Relaxed structures: P-62m Pd2Si(0001) on Pm-3m TbZn(111)

4 cells of Pd2Si(0001) on 7 of TbZn(111), with [11-20] along [2-31]; the film is strained by +2.6% and +2.6% in the plane and −5.0% along its normal. The learned potential PET-MAD placed the film on the substrate, for up to three pairs of terminations. DFT then relaxed up to 6 Å on each side of the interface, with the rest of the substrate held and the rest of the film rigid, and the same atoms of each slab alone.

The strained slab of P-62m Pd2Si(0001) alone (96 Pd and 48 Si atoms), relaxed in r2SCAN+rVV10:
144
Lattice="-2.5076 13.0297 0 -10.0303 -8.6865 0 0 0 25.6" pbc="T T F"
Pd -8.807 -4.156 7.029
Pd -5.589 -3.539 7.034
Pd -7.737 -1.064 7.027
Pd -3.791 0.187 7.028
Pd -0.574 0.804 7.032
Pd -10.06 2.359 7.028
Pd -6.843 2.976 7.032
Pd -2.721 3.279 7.029
Pd -8.99 5.449 7.029
Pd -5.046 6.702 7.028
Pd -1.828 7.319 7.034
Pd -3.976 9.794 7.028
Si -8.633 -6.54 7.362
Si -3.618 -2.196 7.364
Si -9.887 -0.024 7.361
Si -6.125 0.701 7.358
Si -4.872 4.318 7.361
Si -1.11 5.044 7.362
Si -7.379 7.215 7.36
Si -2.364 11.559 7.358
Si -7.38 -2.919 8.512
Si -2.364 1.424 8.513
Si -8.633 3.595 8.514
Si -3.618 7.939 8.513
Pd -10.469 -5.592 8.648
Pd -6.899 -5.424 8.647
Pd -9.783 -2.086 8.649
Pd -5.455 -1.246 8.647
Pd -1.883 -1.08 8.648
Pd -11.723 0.925 8.647
Pd -8.152 1.091 8.647
Pd -4.769 2.256 8.649
Pd -11.038 4.427 8.65
Pd -6.707 5.267 8.648
Pd -3.139 5.434 8.648
Pd -6.022 8.77 8.65
Pd -8.713 -4.079 10.294
Pd -5.709 -3.497 10.287
Pd -7.711 -1.183 10.295
Pd -3.698 0.264 10.294
Pd -0.694 0.846 10.288
Pd -9.967 2.436 10.294
Pd -6.963 3.017 10.288
Pd -2.696 3.16 10.294
Pd -8.965 5.332 10.294
Pd -4.952 6.779 10.295
Pd -1.948 7.361 10.287
Pd -3.95 9.675 10.294
Si -8.632 -6.542 10.402
Si -3.617 -2.199 10.402
Si -9.886 -0.028 10.403
Si -6.123 0.702 10.401
Si -4.871 4.316 10.403
Si -1.108 5.046 10.4
Si -7.377 7.217 10.401
Si -2.362 11.561 10.401
Pd -10.434 -5.566 11.976
Pd -6.886 -5.465 11.976
Si -7.379 -2.919 11.976
Pd -9.83 -2.073 11.976
Pd -5.419 -1.223 11.976
Pd -1.87 -1.121 11.976
Pd -11.688 0.949 11.976
Pd -8.139 1.05 11.976
Si -2.364 1.424 11.976
Pd -4.815 2.27 11.976
Si -8.633 3.596 11.976
Pd -11.084 4.442 11.976
Pd -6.672 5.292 11.976
Pd -3.124 5.393 11.976
Si -3.618 7.939 11.976
Pd -6.069 8.785 11.976
Si -8.634 -6.54 13.633
Pd -8.726 -4.087 13.635
Pd -5.695 -3.505 13.635
Si -3.619 -2.196 13.633
Pd -7.714 -1.168 13.636
Si -9.888 -0.025 13.633
Pd -3.711 0.257 13.635
Si -6.125 0.699 13.635
Pd -0.68 0.839 13.635
Pd -9.98 2.428 13.635
Pd -6.949 3.01 13.635
Pd -2.699 3.175 13.636
Si -4.872 4.318 13.633
Si -1.109 5.042 13.635
Pd -8.968 5.347 13.636
Pd -4.965 6.771 13.635
Si -7.378 7.214 13.635
Pd -1.933 7.353 13.635
Pd -3.953 9.69 13.636
Si -2.363 11.557 13.635
Pd -10.433 -5.569 15.253
Pd -6.887 -5.464 15.253
Si -7.379 -2.92 15.284
Pd -9.828 -2.068 15.253
Pd -5.418 -1.226 15.253
Pd -1.872 -1.12 15.253
Pd -11.687 0.946 15.253
Pd -8.141 1.051 15.253
Si -2.364 1.424 15.284
Pd -4.813 2.275 15.253
Si -8.632 3.595 15.284
Pd -11.082 4.447 15.253
Pd -6.671 5.289 15.253
Pd -3.126 5.394 15.253
Si -3.617 7.939 15.284
Pd -6.067 8.79 15.253
Pd -8.76 -4.115 16.898
Pd -5.654 -3.518 16.9
Pd -7.725 -1.127 16.897
Pd -3.745 0.228 16.898
Pd -0.639 0.825 16.9
Pd -10.014 2.4 16.898
Pd -6.908 2.996 16.9
Pd -2.71 3.217 16.897
Pd -8.978 5.388 16.897
Pd -4.999 6.743 16.898
Pd -1.893 7.34 16.9
Pd -3.963 9.731 16.897
Si -8.635 -6.538 17.099
Si -3.62 -2.195 17.099
Si -9.889 -0.024 17.099
Si -6.126 0.7 17.096
Si -4.874 4.32 17.099
Si -1.111 5.043 17.096
Si -7.379 7.214 17.096
Si -2.364 11.558 17.096
Pd -10.52 -5.637 18.461
Pd -6.91 -5.359 18.463
Si -7.38 -2.92 18.549
Pd -9.724 -2.106 18.463
Pd -5.504 -1.294 18.461
Pd -1.895 -1.015 18.463
Pd -11.773 0.878 18.461
Pd -8.164 1.156 18.463
Si -2.365 1.423 18.549
Pd -4.709 2.237 18.463
Si -8.634 3.594 18.549
Pd -10.978 4.409 18.463
Pd -6.758 5.221 18.461
Pd -3.149 5.5 18.463
Si -3.619 7.938 18.549
Pd -5.963 8.752 18.463
